Relaxed structures: I41/amd TaBO4(110) on F-43m GaN(110)

3 cells of TaBO4(110) on 5 of GaN(110), with [001] along [1-1-2]; the film is strained by +3.2% and −4.0% in the plane and +0.8% along its normal. The learned potential PET-MAD placed the film on the substrate, for up to three pairs of terminations. DFT then relaxed up to 6 Å on each side of the interface, with the rest of the substrate held and the rest of the film rigid, and the same atoms of each slab alone.

The strained slab of I41/amd TaBO4(110) alone (24 B, 96 O and 24 Ta atoms), relaxed in r2SCAN+rVV10:
144
Lattice="3.1795 4.4965 0 -9.5386 8.993 0 0 0 30.72" pbc="T T F"
O -2.681 2.958 6.729
O -0.404 4.24 6.737
O -4.801 7.454 6.729
O -7.823 8.737 6.737
O -2.523 8.737 6.737
O -6.921 11.951 6.729
B -1.547 3.603 7.458
B -3.666 8.1 7.458
B -5.786 12.596 7.458
Ta -5.257 5.851 7.718
Ta 0.042 5.851 7.718
Ta -7.377 10.348 7.718
O -1.774 4.816 8.339
O -9.193 9.312 8.339
O -3.894 9.312 8.339
O -1.33 2.403 8.356
O -3.45 6.9 8.356
O -5.569 11.396 8.357
O 1.215 2.4 9.073
O -4.314 4.811 9.079
O 0.986 4.811 9.079
O -6.204 6.896 9.073
O -0.905 6.897 9.073
O -6.433 9.308 9.079
Ta -0.487 1.357 9.813
Ta -2.606 5.853 9.813
Ta -4.726 10.35 9.813
B 1.103 3.604 9.892
B -6.316 8.101 9.892
B -1.017 8.101 9.892
O -0.107 3.232 10.644
O -2.98 3.974 10.635
O 2.319 3.974 10.635
O -7.526 7.729 10.644
O -2.227 7.729 10.644
O -5.1 8.47 10.635
O -1.17 5.476 11.244
O -4.038 6.227 11.249
O 1.261 6.227 11.249
O -8.589 9.973 11.244
O -3.29 9.973 11.244
O -6.158 10.723 11.249
B -5.255 5.854 12.016
B 0.044 5.854 12.016
B -7.375 10.35 12.016
Ta -1.547 3.604 12.061
Ta -3.667 8.101 12.061
Ta -5.787 12.597 12.061
O 0.138 4.661 12.835
O -5.355 7.052 12.827
O -0.056 7.052 12.827
O -7.281 9.158 12.835
O -1.982 9.158 12.835
O -7.475 11.548 12.827
O -0.585 2.554 13.473
O -2.512 4.661 13.468
O 2.787 4.661 13.468
O -2.704 7.051 13.473
O -4.632 9.158 13.468
O -4.824 11.547 13.473
Ta 1.105 3.607 14.241
Ta -6.314 8.104 14.241
Ta -1.015 8.104 14.241
B -0.487 1.358 14.286
B -2.607 5.855 14.286
B -4.726 10.351 14.286
O 0.724 1.744 15.06
O -3.812 5.464 15.064
O 1.487 5.464 15.064
O -1.396 6.241 15.06
O -5.932 9.961 15.064
O -3.516 10.737 15.06
O -2.751 3.215 15.661
O -0.337 3.993 15.664
O -4.871 7.712 15.661
O -7.756 8.49 15.664
O -2.457 8.49 15.664
O -6.991 12.209 15.661
B -1.546 3.605 16.439
B -3.665 8.102 16.439
B -5.785 12.598 16.439
Ta -5.257 5.853 16.483
Ta 0.043 5.853 16.483
Ta -7.376 10.349 16.483
O -1.646 4.803 17.25
O -9.065 9.3 17.25
O -3.765 9.3 17.25
O -1.452 2.413 17.258
O -3.572 6.91 17.258
O -5.691 11.406 17.258
O 1.198 2.413 17.89
O -4.294 4.803 17.895
O 1.005 4.803 17.895
O -6.221 6.91 17.89
O -0.922 6.91 17.89
O -6.414 9.299 17.895
Ta -0.485 1.359 18.663
B 1.103 3.606 18.708
Ta -2.605 5.856 18.663
B -6.316 8.103 18.708
B -1.017 8.103 18.708
Ta -4.724 10.352 18.663
O -0.109 3.23 19.476
O -2.981 3.98 19.472
O 2.318 3.98 19.472
O -7.527 7.726 19.476
O -2.228 7.726 19.476
O -5.1 8.477 19.472
O -1.165 5.48 20.082
O -4.042 6.225 20.087
O 1.257 6.225 20.087
O -8.584 9.977 20.082
O -3.284 9.977 20.082
O -6.162 10.722 20.087
B -5.254 5.854 20.832
B 0.045 5.854 20.832
B -7.374 10.351 20.832
Ta -1.548 3.606 20.909
Ta -3.667 8.103 20.909
Ta -5.787 12.599 20.909
O 0.166 4.651 21.649
O -5.382 7.059 21.646
O -0.083 7.059 21.646
O -7.253 9.148 21.649
O -1.954 9.148 21.649
O -7.502 11.556 21.646
O -0.724 2.563 22.379
O -2.377 4.657 22.366
O 2.922 4.657 22.366
O -2.844 7.06 22.379
O -4.497 9.153 22.366
O -4.963 11.556 22.379
Ta 1.104 3.607 23.007
Ta -6.315 8.103 23.007
Ta -1.016 8.103 23.007
B -0.486 1.359 23.263
B -2.606 5.855 23.263
B -4.726 10.352 23.263
O 0.646 2.004 23.994
O -3.732 5.202 23.998
O 1.567 5.202 23.998
O -6.772 6.5 23.994
O -1.473 6.5 23.994
O -5.852 9.698 23.998
